Relaxed point defects in K2HgSnSe4 (I-42m)

Each is one defect in a periodic cell, named by the atoms that it adds and removes. Nearby atoms may have rearranged, and its site needn't be the most stable one. Unless it was free, the lattice is the bulk crystal's, which may come from another functional.

One Se vacancy (Hg6K12Se23Sn6, charge +2), relaxed in r2SCAN+rVV10:
47
Lattice="8.0074 -8.0074 0 4.0037 -4.0037 10.4911 -4.0037 -12.0111 3.497" pbc="T T T"
Se 1.381 -6.602 1.839
Se 6.503 -9.495 1.889
K 4.03 -15.932 3.442
Hg 3.93 -12.201 3.359
K 0.008 -11.988 3.445
Sn 0.025 -15.946 3.534
Sn -0.02 -7.99 3.47
K 3.853 -7.883 3.462
K 0.092 -4.148 3.465
Sn 7.241 -8.726 4.193
Se 1.463 -17.383 5.085
Se 6.599 -14.664 5.148
Se 5.454 -10.58 5.124
Se 1.366 -9.431 5.06
Se -1.368 -14.563 5.172
Se 6.559 -6.589 5.241
Se 2.682 -13.303 5.401
Se 2.617 -5.354 5.389
Hg 0.066 -16.054 6.998
K 4 -16.031 7.009
K 0.022 -11.981 7.008
K 8.063 -11.97 6.993
Sn 4.067 -11.908 7.02
Hg 0.064 -8.051 6.986
K 4.003 -7.955 6.988
Se 5.465 -13.36 8.532
Se 5.442 -21.429 8.633
Se 2.677 -10.556 8.631
Se 1.431 -14.556 8.846
Se 6.609 -17.384 8.852
Se 9.443 -14.534 8.862
Se 6.67 -9.327 8.865
Hg 11.63 -12.425 10.329
Sn 8.021 -15.949 10.437
Sn 0.03 -15.939 10.467
K 4.039 -15.943 10.497
Hg 4.05 -12.102 10.485
K 0.062 -11.969 10.488
K 7.926 -11.95 10.474
K 4.078 -8.052 10.47
Hg 4.243 -19.948 10.613
Se 9.445 -17.391 11.99
Se 1.407 -17.366 12.093
Se 6.627 -14.602 12.1
Se 6.666 -22.586 12.167
Se 5.469 -18.513 12.447
Se 2.578 -13.406 12.363

One Se vacancy (Hg6K12Se23Sn6, charge -2), loosely relaxed in r2SCAN+rVV10:
47
Lattice="8.0074 -8.0074 0 4.0037 -4.0037 10.4911 -4.0037 -12.0111 3.497" pbc="T T T"
Se 1.374 -6.595 1.863
Se 6.566 -9.381 2.135
K 3.973 -16.07 3.403
K 0.098 -12.088 3.376
Hg 4.107 -12.062 3.419
Sn -0.047 -8.022 3.412
Sn 0.001 -16.01 3.517
K 8.017 -11.95 3.534
K 4.021 -7.964 3.556
Hg 4.029 -4.074 3.603
Hg -3.11 -11.454 3.935
Se 1.324 -9.48 5.002
Se 1.418 -17.395 5.134
Se 6.532 -14.718 5.078
Se 9.37 -9.422 5.109
Se -1.338 -14.611 5.187
Se 2.588 -13.424 5.322
Se 5.358 -10.612 5.316
Se 6.442 -6.615 5.313
Se 2.545 -5.393 5.446
Sn 4.107 -19.7 6.929
Sn 3.967 -12.009 6.945
Hg 0.002 -8.106 6.928
Hg 7.926 -8.111 6.93
K 3.881 -16.071 7.023
K -0.081 -12.064 6.968
K 8.004 -11.879 7.012
K 4.003 -8.033 7.039
Sn 3.97 -4.018 7.146
Se 5.407 -13.446 8.495
Se 2.569 -10.647 8.6
Se 10.567 -10.603 8.645
Se 5.425 -5.47 8.562
Se 6.505 -17.467 8.786
Se 9.325 -14.657 8.772
Se 1.36 -14.616 8.945
Se 6.559 -9.434 8.993
K 7.839 -20.103 10.434
Sn 7.929 -16.057 10.402
Hg 4.066 -12.086 10.427
K 3.924 -16.124 10.458
K 8.284 -12.075 10.563
K 3.941 -7.649 10.566
Se 9.388 -17.459 11.965
Se 6.592 -14.658 12.067
Se 2.6 -13.429 12.259
Se 5.398 -18.662 12.363

One Se vacancy (Hg6K12Se23Sn6, charge +1, atomic moments summing to 0.7 μB), relaxed in r2SCAN+rVV10:
47
Lattice="8.0074 -8.0074 0 4.0037 -4.0037 10.4911 -4.0037 -12.0111 3.497" pbc="T T T"
Se 6.559 -9.435 1.778
Se 1.379 -6.604 1.864
K 4.009 -15.921 3.442
K 0.017 -12.007 3.45
Sn 0.022 -15.948 3.521
Hg 4.005 -12.109 3.48
Sn -0.025 -7.997 3.484
K 3.905 -7.903 3.464
K 0.066 -4.112 3.473
Sn 7.263 -8.748 4.162
Se 1.453 -17.406 5.062
Se 1.368 -9.438 5.065
Se 6.592 -14.676 5.162
Se -1.388 -14.574 5.157
Se 5.485 -10.523 5.277
Se 2.613 -13.375 5.371
Se 2.609 -5.374 5.353
Hg 0.066 -16.058 6.969
K 4.003 -16.038 7.007
K 0.013 -11.991 7.015
Sn 4.007 -11.961 7.035
K 8.029 -11.972 6.99
Hg 0.078 -8.056 7.01
K 4.023 -7.982 6.987
Se 5.427 -13.419 8.591
Se 5.5 -21.409 8.677
Se 2.611 -18.555 8.714
Se 2.611 -10.588 8.694
Se 1.443 -14.56 8.797
Se 6.618 -17.385 8.898
Se 9.431 -14.553 8.852
Se 6.664 -9.323 8.862
Hg 11.61 -12.411 10.208
Sn 0.032 -15.94 10.404
K 4.05 -15.929 10.498
Sn 8.029 -15.947 10.482
Hg 4.039 -12.089 10.494
K 0.085 -11.959 10.492
K 7.922 -11.964 10.467
K 4.057 -8.049 10.471
Hg 4.223 -19.91 10.571
Se 1.427 -17.366 12.008
Se 6.652 -22.561 12.059
Se 9.441 -17.372 12.056
Se 6.647 -14.593 12.144
Se 5.466 -18.514 12.442
Se 2.567 -13.421 12.399

One Se vacancy (Hg6K12Se23Sn6, charge -1, atomic moments summing to 0.7 μB), relaxed in r2SCAN+rVV10:
47
Lattice="8.0074 -8.0074 0 4.0037 -4.0037 10.4911 -4.0037 -12.0111 3.497" pbc="T T T"
Se 1.374 -6.599 1.884
Se 6.429 -9.555 2.096
K 3.959 -15.949 3.406
K 0.047 -12.067 3.405
Hg 4.114 -12.027 3.446
Sn -0.053 -8.019 3.449
K 8.013 -12.015 3.549
K 3.98 -7.99 3.552
Hg 4.049 -4.076 3.579
Hg -3.423 -11.522 3.86
Se 1.325 -9.479 5.029
Se 1.416 -17.386 5.099
Se 6.548 -14.702 5.12
Se 6.555 -6.626 5.144
Se -1.352 -14.619 5.185
Se 2.593 -13.406 5.351
Se 5.37 -10.617 5.368
Se 2.579 -5.394 5.455
Sn 4.003 -19.933 6.783
Hg 7.976 -8.073 6.903
K 3.927 -16.055 6.996
K -0.01 -12.058 6.992
Sn 3.976 -12.009 6.988
K 8.008 -11.917 7.024
Hg 0.041 -8.079 6.964
K 4.048 -8.009 7.034
Sn 3.995 -3.999 7.112
Se 5.401 -21.406 8.538
Se 5.403 -13.446 8.55
Se 2.594 -10.633 8.643
Se 6.55 -17.445 8.825
Se 9.359 -14.63 8.804
Se 1.378 -14.613 8.928
Se 6.585 -9.408 8.921
K 7.896 -20.068 10.446
K 3.952 -16.091 10.45
Sn 7.955 -16.023 10.431
Hg 4.075 -12.068 10.467
K 8.176 -12.053 10.548
K 3.967 -7.77 10.546
Se 9.384 -17.448 11.991
Se 1.425 -17.422 12.107
Se 6.578 -14.659 12.087
Se 6.609 -22.605 12.171
Se 5.377 -18.627 12.335
Se 2.571 -13.421 12.32
Sn 3.998 -19.994 13.982

One Hg vacancy (Hg5K12Se24Sn6, charge -2), relaxed in r2SCAN+rVV10:
47
Lattice="8.0074 -8.0074 0 4.0037 -4.0037 10.4911 -4.0037 -12.0111 3.497" pbc="T T T"
Se 5.382 -5.383 1.667
Se 2.621 -2.624 1.763
Se 1.41 -6.572 1.861
Se 6.501 -9.486 2.047
Hg 4.033 -12.124 3.445
Sn -0.028 -7.994 3.424
Sn 7.994 -7.995 3.384
K 4.005 -16.306 3.505
K -0.382 -12.011 3.503
K 8.014 -12.014 3.515
K 4.007 -7.961 3.52
Sn -0.025 -15.983 3.573
Se 1.38 -9.451 4.976
Se 6.591 -14.647 5.081
Se 2.576 -13.416 5.35
Se 5.361 -10.626 5.321
Se 5.477 -18.513 5.539
Se 2.585 -5.397 5.459
Hg 0.045 -8.105 6.916
K 3.95 -16.02 7.019
K 0.003 -12.025 7.014
Sn 3.977 -12.002 6.958
K 8.002 -11.917 6.973
K 4.063 -8.019 6.977
Hg 0.058 -16.069 7.141
Sn 3.995 -3.994 7.16
Se 5.429 -13.414 8.522
Se 5.383 -21.393 8.573
Se 2.647 -18.659 8.631
Se 2.627 -10.606 8.622
Se 6.612 -17.385 8.837
Se 9.38 -14.609 8.765
Se 1.393 -14.593 8.957
Se 6.59 -9.384 8.959
Sn 8.009 -15.976 10.442
Hg 4.148 -12.007 10.437
Hg 4.057 -20.06 10.512
K 7.934 -20.009 10.478
K 4.016 -16.052 10.482
K 8.299 -12.017 10.5
K 3.999 -7.624 10.496
Se 6.538 -22.548 12.044
Se 1.484 -17.495 11.965
Se 9.443 -17.404 12.001
Se 6.631 -14.611 12.103
Se 2.612 -13.369 12.254
Se 5.388 -18.59 12.459

One Hg vacancy (Hg5K12Se24Sn6, charge -1, atomic moments summing to 0.6 μB), relaxed in r2SCAN+rVV10:
47
Lattice="8.0074 -8.0074 0 4.0037 -4.0037 10.4911 -4.0037 -12.0111 3.497" pbc="T T T"
Se 5.387 -5.39 1.655
Se 2.607 -2.609 1.736
Se 1.404 -6.578 1.857
Se 6.538 -9.448 2.054
Hg 4.042 -12.12 3.442
Sn -0.027 -7.999 3.426
K 4.006 -16.241 3.505
K -0.295 -12.008 3.496
K 3.994 -7.951 3.524
Sn 7.994 -7.995 3.488
K 0.012 -4.02 3.52
Sn -0.023 -15.983 3.571
Hg 4.049 -4.05 3.603
Se 1.374 -9.454 4.988
Se 6.586 -14.662 5.087
Se 2.579 -13.41 5.329
Se 5.374 -10.613 5.321
Se 2.576 -5.404 5.423
Se 5.444 -18.552 5.55
Sn 3.976 -12.001 6.945
Hg 0.039 -8.107 6.924
K 3.938 -16.006 7.019
K 0.013 -12.037 7.016
K 7.987 -11.956 6.974
K 4.017 -8.038 6.971
Sn 3.988 -3.991 7.074
Se 5.47 -5.471 8.437
Se 5.419 -13.41 8.517
Se 5.398 -21.408 8.631
Se 2.629 -10.61 8.615
Se 2.633 -18.634 8.703
Se 6.599 -17.394 8.845
Se 9.385 -14.601 8.764
Se 1.395 -14.59 8.921
Se 6.587 -9.387 8.96
Sn 8.012 -15.972 10.432
Hg 4.139 -12.009 10.437
K 7.976 -19.994 10.481
K 4.034 -16.004 10.485
K 8.227 -12.014 10.498
K 3.996 -7.701 10.488
Hg 4.068 -20.068 10.554
Se 6.566 -22.578 12.048
Se 9.451 -17.39 11.994
Se 6.649 -14.604 12.1
Se 2.603 -13.381 12.268
Se 5.399 -18.587 12.461

One Sn vacancy (Hg6K12Se24Sn5, charge -4), relaxed in r2SCAN+rVV10:
47
Lattice="8.0074 -8.0074 0 4.0037 -4.0037 10.4911 -4.0037 -12.0111 3.497" pbc="T T T"
Hg 7.98 -8.006 1.33
Se 5.362 -5.364 1.663
Se 2.66 -2.665 1.725
Se 6.267 -9.729 1.776
Se 1.358 -6.627 1.888
Hg 4.005 -12.144 3.438
K 4.004 -16.087 3.531
K -0.143 -12.023 3.527
Sn -0.065 -8.035 3.471
K 4.054 -7.972 3.461
K 0.03 -3.952 3.472
Se 1.453 -9.41 5.004
Se 6.649 -14.563 5.104
Se 5.694 -18.304 5.283
Se 5.387 -10.601 5.265
Se 2.617 -13.38 5.42
Se 2.598 -5.372 5.621
Hg 0.159 -7.997 6.921
K 4.026 -16.055 6.985
K -0.039 -11.981 6.997
Sn 4.039 -11.942 6.97
K 8.083 -11.6 7.037
K 4.368 -7.919 7.03
Hg 0.069 -16.062 7.184
Hg 4.017 -19.991 8.333
Se 5.72 -21.717 8.5
Se 2.292 -18.29 8.508
Se 5.476 -13.382 8.504
Se 2.648 -10.569 8.597
Se 6.617 -17.383 8.8
Se 9.384 -14.616 8.814
Se 5.387 -5.407 8.834
Se 10.605 -10.621 8.902
Se 6.523 -9.466 9.036
Se 1.386 -14.59 9.119
Sn 7.99 -16 10.449
Hg 4.047 -12.107 10.441
Sn 7.99 -8.003 10.445
K 3.916 -16.398 10.548
K 8.032 -12.028 10.516
K 3.995 -7.921 10.516
K 7.589 -20.093 10.557
Sn -0.011 -15.995 10.825
Se 9.355 -17.507 11.998
Se 6.528 -14.701 12.09
Se 2.592 -13.394 12.262
Se 5.462 -18.53 12.567

One Sn vacancy (Hg6K12Se24Sn5, charge -3, atomic moments summing to 0.6 μB), relaxed in r2SCAN+rVV10:
47
Lattice="8.0074 -8.0074 0 4.0037 -4.0037 10.4911 -4.0037 -12.0111 3.497" pbc="T T T"
Se 2.621 -2.625 1.618
Hg 7.995 -8 1.738
Se 6.269 -9.719 1.863
Se 1.39 -6.597 1.875
K 4.024 -16.107 3.513
Hg 4.052 -12.166 3.458
K -0.178 -12.008 3.481
K 8.028 -11.949 3.486
Sn -0.033 -8 3.46
K 4.08 -7.923 3.501
Se 1.443 -9.412 4.995
Se 1.372 -17.385 5.123
Se 6.643 -14.571 5.1
Se 9.69 -9.689 5.09
Se 5.365 -10.625 5.323
Se 5.699 -18.275 5.37
Se 2.599 -13.406 5.389
Se 6.266 -6.266 5.39
Se 2.561 -5.366 5.446
Hg 0.068 -8.052 6.926
K 3.937 -16.082 7.008
Hg 0.004 -16.01 7.04
K -0.064 -12.014 6.992
Sn 3.995 -11.997 6.986
K 3.982 -8.092 6.994
K 8.073 -11.717 7.055
Se 5.554 -5.556 8.291
Se 5.46 -13.421 8.517
Se 2.594 -10.641 8.634
Se 6.615 -17.388 8.831
Se 9.383 -14.622 8.788
Hg 3.995 -20 8.851
Se 1.37 -14.563 8.942
Se 10.739 -10.743 8.882
Se 6.529 -9.456 8.979
Sn 7.994 -7.999 10.381
K 4.08 -15.99 10.489
Sn 8.017 -15.998 10.462
Hg 4.118 -12.056 10.452
K 8.093 -12.034 10.509
K 4.004 -7.854 10.479
K 7.708 -20.092 10.562
Sn -0.039 -15.971 10.602
Se 9.403 -17.493 12.001
Se 6.609 -14.66 12.126
Se 2.615 -13.376 12.266
Se 5.451 -18.533 12.496

One interstitial Se atom (Hg6K12Se25Sn6, charge -2), relaxed in r2SCAN+rVV10:
49
Lattice="8.0074 -8.0074 0 4.0037 -4.0037 10.4911 -4.0037 -12.0111 3.497" pbc="T T T"
Se -0.205 -1.952 1.254
Se 5.471 -5.485 1.545
Se 5.515 -9.863 1.767
Se 1.404 -6.669 1.949
Hg -3.508 -11.686 3.432
Sn 7.687 -7.924 3.387
Hg 3.965 -12.171 3.508
K 7.934 -12.058 3.547
K 0.032 -12.045 3.546
K 4.049 -15.995 3.555
Sn -0.031 -8.035 3.573
K 4.001 -7.822 3.64
Se -1.23 -14.708 5.09
Se 1.441 -9.423 5.112
Se 6.663 -14.612 5.21
Se 5.348 -10.612 5.384
Se 2.633 -5.314 5.387
Se 5.517 -18.4 5.455
Se 2.583 -13.459 5.463
K 8.109 -11.849 6.95
Hg 0.174 -16.094 6.99
K -0.101 -11.952 7.02
Sn 4.017 -12.015 7.007
K 4.073 -16.023 7.082
Hg 0.132 -8.096 7.079
K 4.126 -7.913 7.054
Se 5.362 -21.336 8.514
Se 5.491 -13.398 8.567
Se 2.576 -10.723 8.642
Se 9.524 -14.56 8.727
Se 1.41 -14.488 8.827
Se 6.734 -9.38 8.754
Se 2.538 -18.287 8.905
Se 6.746 -17.249 9.06
Hg 4.153 -19.805 10.308
K 7.887 -11.947 10.396
K 4.102 -8.601 10.373
K 7.925 -20.008 10.481
Sn 0.088 -15.938 10.47
K 4.088 -15.929 10.478
Hg 4.054 -12.198 10.519
Sn 8.241 -15.736 10.665
Se 1.576 -17.264 12.015
Se 9.394 -17.545 12.131
Se 6.695 -22.613 12.151
Se 6.432 -14.668 12.256
Se 5.514 -18.586 12.368
Se 2.592 -13.409 12.392
Sn 4.121 -20.047 13.902

One interstitial Se atom (Hg6K12Se25Sn6, charge -1, atomic moments summing to 0.7 μB), relaxed in r2SCAN+rVV10:
49
Lattice="8.0074 -8.0074 0 4.0037 -4.0037 10.4911 -4.0037 -12.0111 3.497" pbc="T T T"
Se 7.687 -9.701 1.388
Se 5.389 -9.838 1.837
Se 1.384 -6.613 1.928
Hg -3.532 -11.588 3.346
K 4.053 -15.95 3.531
Hg 4.013 -12.161 3.537
K 0.042 -12.067 3.533
K 7.921 -12.028 3.531
Sn -0.014 -8.013 3.555
K 3.959 -7.76 3.642
Se 1.492 -17.494 5.045
Se -1.248 -14.701 5.106
Se 1.453 -9.415 5.087
Se 6.662 -14.611 5.199
Se 5.614 -18.427 5.418
Se 5.368 -10.613 5.417
Se 2.603 -5.307 5.353
Se 2.606 -13.451 5.469
Sn 3.982 -19.915 6.936
Hg 0.189 -16.065 6.973
K 4.084 -16.031 7.043
K 0.023 -11.97 7.018
Sn 4.034 -12.017 7.039
K 8.068 -11.933 6.975
K 4.031 -7.967 7.021
Hg 0.119 -8.106 7.06
Se 5.457 -21.365 8.549
Se 5.47 -13.429 8.601
Se 2.62 -10.675 8.672
Se 2.576 -18.47 8.809
Se 9.472 -14.583 8.793
Se 1.446 -14.542 8.836
Se 6.695 -9.383 8.786
Se 6.701 -17.318 8.994
Hg 4.145 -19.943 10.395
Sn 0.05 -15.961 10.443
K 7.862 -11.946 10.41
K 4.091 -8.375 10.407
K 7.992 -20.007 10.471
K 4.051 -15.989 10.461
Hg 4.073 -12.138 10.53
Sn 8.142 -15.815 10.627
Se 1.508 -17.346 11.98
Se 6.679 -22.598 12.114
Se 9.394 -17.517 12.104
Se 6.425 -14.706 12.231
Se 5.491 -18.607 12.364
Se 2.609 -13.411 12.392
Sn 4.109 -20.054 13.929

One interstitial K atom (Hg6K13Se24Sn6, charge +1), relaxed in r2SCAN+rVV10:
49
Lattice="8.0074 -8.0074 0 4.0037 -4.0037 10.4911 -4.0037 -12.0111 3.497" pbc="T T T"
Se 1.575 -6.618 1.791
Se 6.72 -9.36 1.893
Hg 2.602 -12.735 3.09
K 4.132 -16.018 3.434
Sn 0.095 -7.935 3.395
Hg -3.936 -11.976 3.496
K -0.41 -11.851 3.508
K 5.49 -11.823 3.459
K 0.661 -4.004 3.452
Sn 0.127 -15.95 3.604
K 4.111 -7.921 3.568
Se 6.761 -14.488 5.015
Se 1.448 -9.394 4.995
Se 1.593 -17.36 5.119
Se -1.162 -14.508 5.224
Se 5.42 -18.504 5.378
Se 2.772 -5.336 5.384
Se 2.765 -13.388 5.526
Se 5.595 -10.134 5.804
Hg 7.707 -8.311 6.908
Hg 0.121 -7.995 6.906
Sn 4.075 -19.918 7.005
K 4.161 -15.926 6.992
K 8.119 -11.991 6.981
K 0.126 -11.894 6.977
Sn 4.162 -11.773 7.016
Hg 0.369 -15.994 7.069
K 3.856 -7.878 7.104
Se 5.536 -13.339 8.51
Se 5.464 -21.345 8.578
Se 2.711 -18.536 8.656
Se 6.608 -17.349 8.725
Se 2.661 -10.603 8.686
Se 9.427 -14.539 8.828
Se 1.531 -14.505 8.957
Se 6.708 -9.355 9.063
K 7.861 -20.053 10.382
Sn 8.107 -16.088 10.35
Hg 4.165 -12.063 10.42
K 4.116 -15.96 10.481
Sn 0.096 -15.929 10.522
K 8.142 -12 10.508
K 4.075 -7.936 10.495
Se 9.489 -17.701 11.651
Se 6.663 -22.59 12.148
Se 1.454 -17.387 12.096
Se 6.791 -14.657 12.078
Se 5.373 -18.646 12.275
Se 2.66 -13.314 12.292

One interstitial K atom (Hg6K13Se24Sn6, charge +2, atomic moments summing to 0.7 μB), loosely relaxed in r2SCAN+rVV10:
49
Lattice="8.0074 -8.0074 0 4.0037 -4.0037 10.4911 -4.0037 -12.0111 3.497" pbc="T T T"
Se 1.586 -6.598 1.799
Se 6.703 -9.375 1.898
Hg 2.533 -12.708 3.249
K 4.132 -16.092 3.44
K 5.507 -11.918 3.363
Sn 0.087 -7.926 3.388
K 0.684 -3.983 3.446
Hg -3.951 -11.968 3.499
K -0.47 -11.816 3.508
Sn 0.14 -15.95 3.604
K 4.103 -7.925 3.572
Se 6.722 -14.487 4.983
Se 1.436 -9.401 4.975
Se 1.586 -17.368 5.127
Se -1.138 -14.493 5.217
Se 5.394 -18.507 5.396
Se 2.759 -5.329 5.389
Se 2.678 -13.395 5.663
Se 5.51 -10.213 5.805
Hg 7.722 -8.307 6.914
Hg 0.116 -8 6.868
Sn 4.044 -19.925 7.01
K 4.118 -15.963 7.01
K 8.108 -11.976 6.972
K 0.081 -11.874 7.007
Hg 0.354 -16.02 7.08
Sn 4.143 -11.823 7.098
K 3.896 -7.84 7.089
Se 5.552 -13.391 8.531
Se 5.434 -21.353 8.582
Se 2.685 -18.555 8.677
Se 6.603 -17.359 8.699
Se 9.415 -14.512 8.771
Se 2.637 -10.459 8.784
Se 1.518 -14.491 8.951
Se 6.714 -9.348 9.048
Sn 8.102 -16.065 10.265
K 7.808 -20.079 10.393
K 4.11 -15.982 10.488
Sn 0.083 -15.907 10.518
Hg 4.313 -12.119 10.459
K 8.166 -11.99 10.513
K 4.195 -7.775 10.473
Se 1.69 -9.727 11.36
Se 1.457 -17.35 12.088
Se 6.871 -14.737 12.111
Se 6.643 -22.588 12.155
Se 2.673 -13.286 12.242
Se 5.433 -18.618 12.316

One interstitial Hg atom (Hg7K12Se24Sn6, charge +2), loosely relaxed in r2SCAN+rVV10:
49
Lattice="8.0074 -8.0074 0 4.0037 -4.0037 10.4911 -4.0037 -12.0111 3.497" pbc="T T T"
Se 2.569 -2.669 1.645
Se 6.563 -9.324 1.864
Se 1.35 -6.557 1.863
K 3.962 -15.971 3.428
Hg 4.042 -12.02 3.424
Sn -0.099 -7.95 3.424
K 4.011 -7.853 3.427
Hg -3.931 -12.013 3.525
K -0.107 -11.996 3.463
K 7.962 -11.907 3.462
Se 1.46 -9.405 4.858
Se 1.418 -17.378 4.987
Se 6.529 -14.517 5.03
Se 2.586 -13.363 5.31
Se 5.304 -10.487 5.266
Se 2.534 -5.275 5.335
Se 5.435 -18.556 5.373
Hg 8.48 -14.539 6.667
K 4.046 -15.95 6.933
Hg 0.317 -15.902 6.889
K -0.109 -12.407 6.913
Sn 3.94 -11.899 6.89
K 4.106 -7.92 6.938
Sn 3.953 -19.91 6.956
K 7.921 -11.402 6.988
Sn 3.914 -3.935 7.034
Hg 0.665 -9.358 7.32
Se 5.446 -13.304 8.421
Se 5.332 -21.294 8.578
Se 2.581 -18.492 8.583
Se 5.343 -5.367 8.563
Se 2.609 -10.615 8.655
Se 6.556 -17.341 8.823
Se 6.517 -9.276 8.846
Se 1.362 -14.592 8.906
Se 9.479 -14.495 9.011
K 7.907 -19.968 10.453
Hg 3.985 -19.838 10.472
K 3.933 -16.024 10.473
Sn 7.896 -15.933 10.483
K 8.005 -11.92 10.456
K 4.002 -7.999 10.51
Hg 4.396 -12.383 10.601
Se 9.353 -17.355 11.997
Se 6.523 -14.544 12.081
Se 6.602 -22.553 12.179
Se 2.541 -13.362 12.295
Se 5.378 -18.514 12.364
Sn 3.965 -19.952 13.933

One interstitial Hg atom (Hg7K12Se24Sn6, charge +1, atomic moments summing to 0.7 μB), relaxed in r2SCAN+rVV10:
49
Lattice="8.0074 -8.0074 0 4.0037 -4.0037 10.4911 -4.0037 -12.0111 3.497" pbc="T T T"
Se 2.56 -2.654 1.642
Se 6.565 -9.305 1.851
Se 1.343 -6.546 1.854
K 3.977 -15.962 3.432
K -0.146 -12.036 3.422
Hg 4.025 -12.021 3.427
K 7.953 -11.902 3.444
Sn -0.081 -7.976 3.432
K 3.993 -7.878 3.436
Hg -3.929 -12.001 3.513
Se 1.468 -9.554 4.692
Se 6.522 -14.475 4.945
Se 1.421 -17.372 5.002
Se 2.595 -13.39 5.328
Se 5.309 -10.487 5.291
Se 2.533 -5.265 5.329
Se 5.442 -18.564 5.369
Hg 8.478 -14.635 6.719
K 4.121 -15.97 6.944
Hg 0.247 -15.949 6.919
K -0.089 -12.368 6.915
Sn 3.946 -11.915 6.898
K 4.019 -7.92 6.95
Sn 3.954 -19.914 6.963
K 7.942 -11.459 6.99
Hg 0.665 -9.283 7.26
Se 5.462 -13.308 8.433
Se 5.345 -5.364 8.544
Se 5.344 -21.305 8.58
Se 2.573 -18.497 8.59
Se 2.601 -10.628 8.64
Se 6.523 -9.271 8.836
Se 6.554 -17.407 8.923
Se 1.382 -14.585 8.885
Se 9.5 -14.325 9.17
K 7.962 -19.955 10.464
Hg 3.998 -19.844 10.465
K 3.962 -16.006 10.466
Sn -0.076 -15.932 10.507
Sn 7.922 -15.889 10.465
K 7.944 -11.873 10.503
K 3.98 -8.002 10.497
Hg 4.353 -12.329 10.576
Se 9.361 -17.333 12.013
Se 6.516 -14.563 12.125
Se 6.615 -22.54 12.163
Se 2.53 -13.353 12.271
Se 5.382 -18.531 12.366
Sn 3.966 -19.952 13.944

One interstitial Sn atom (Hg6K12Se24Sn7, charge +4), loosely relaxed in r2SCAN+rVV10:
49
Lattice="8.0074 -8.0074 0 4.0037 -4.0037 10.4911 -4.0037 -12.0111 3.497" pbc="T T T"
Hg 7.922 -8.099 0.08
Sn 4.042 -4.041 0.125
Se 1.479 -6.527 1.757
Se 6.614 -9.471 2.008
Hg 2.293 -12.725 2.72
Sn 0.034 -7.888 3.329
K 4.039 -16.342 3.512
K -0.596 -11.76 3.546
K 4.025 -7.86 3.509
K 0.572 -3.881 3.465
Sn 5.173 -12.835 4.041
Se 1.349 -9.351 4.959
Se 6.737 -14.523 5.141
Se 1.482 -17.432 5.163
Se -1.159 -14.511 5.189
Se 5.503 -10.592 5.201
Se 6.601 -6.636 5.222
Se 2.922 -13.417 5.303
Se 2.687 -5.369 5.418
Se 5.345 -18.554 5.498
Hg 7.708 -8.37 6.92
K 0.027 -12.033 7.014
K 8.163 -11.969 7.009
K 4.066 -7.875 7.017
Sn 3.996 -19.996 7.061
Hg 0.26 -16.056 7.104
K 4.055 -16.051 7.122
Sn 4.091 -11.775 7.083
Hg 0.492 -8.451 7.213
Se 5.494 -13.332 8.469
Se 2.608 -10.461 8.574
Se 5.468 -21.335 8.661
Se 1.496 -14.541 8.947
Se 9.475 -14.541 8.872
Se 6.688 -17.337 8.991
Se 6.599 -9.426 9.002
Hg 4.243 -12.106 10.437
K 3.975 -16.061 10.53
Sn 0.05 -15.955 10.534
Sn 8.001 -15.77 10.491
K -0.002 -12.028 10.467
K 8.155 -11.946 10.505
K 4.109 -7.834 10.534
Se 1.399 -17.386 12.146
Se 9.464 -17.362 12.059
Se 6.642 -22.626 12.182
Se 6.596 -14.435 12.17
Se 2.598 -13.237 12.221
Se 5.439 -18.899 12.28

One interstitial Sn atom (Hg6K12Se24Sn7, charge +2), relaxed in r2SCAN+rVV10:
49
Lattice="8.0074 -8.0074 0 4.0037 -4.0037 10.4911 -4.0037 -12.0111 3.497" pbc="T T T"
Sn 0.818 -1.14 0.216
Se 2.512 -2.647 1.582
Se 6.693 -9.543 1.827
Se 1.424 -6.636 1.997
Hg -3.255 -10.482 3.325
K 0.214 -11.973 3.498
K 3.96 -8.17 3.525
Sn 7.938 -7.981 3.499
K 3.866 -15.459 3.573
K 7.94 -12.058 3.562
Hg 4.041 -11.91 3.557
Sn -0.068 -7.981 3.598
Hg 4.363 -4.523 3.735
Se 1.401 -17.346 5.02
Se 9.368 -9.438 5.04
Se 1.307 -9.442 5.14
Se 6.458 -6.73 5.127
Se 6.586 -14.618 5.245
Se 2.496 -13.338 5.434
Se 2.496 -5.437 5.39
Se 5.401 -10.62 5.47
Se 5.471 -18.294 5.84
Hg 8.028 -8.178 6.944
Sn 3.978 -12.053 7.035
K 8.005 -12.039 7.032
K 3.714 -8.23 6.96
Hg 8.011 -16.073 7.101
K 3.856 -15.915 7.109
K -0.02 -12.047 7.093
Sn 3.904 -4.102 7.058
Se 5.373 -5.879 8.215
Se 5.454 -13.483 8.564
Se 2.586 -10.806 8.758
Se 9.436 -14.653 8.939
Se 6.586 -9.501 8.863
Se 6.564 -17.405 8.967
Se 1.311 -14.692 8.975
Hg 4.456 -11.933 10.444
Sn 7.937 -8.003 10.396
K 7.958 -20.033 10.543
K 3.966 -16.015 10.517
Sn 7.978 -16.006 10.549
K 8.139 -12.049 10.524
K 3.903 -8.445 10.475
Se 6.636 -22.621 12.195
Se 9.367 -17.391 12.166
Se 6.608 -14.575 12.161
Se 5.289 -18.605 12.279
Se 2.621 -13.326 12.346
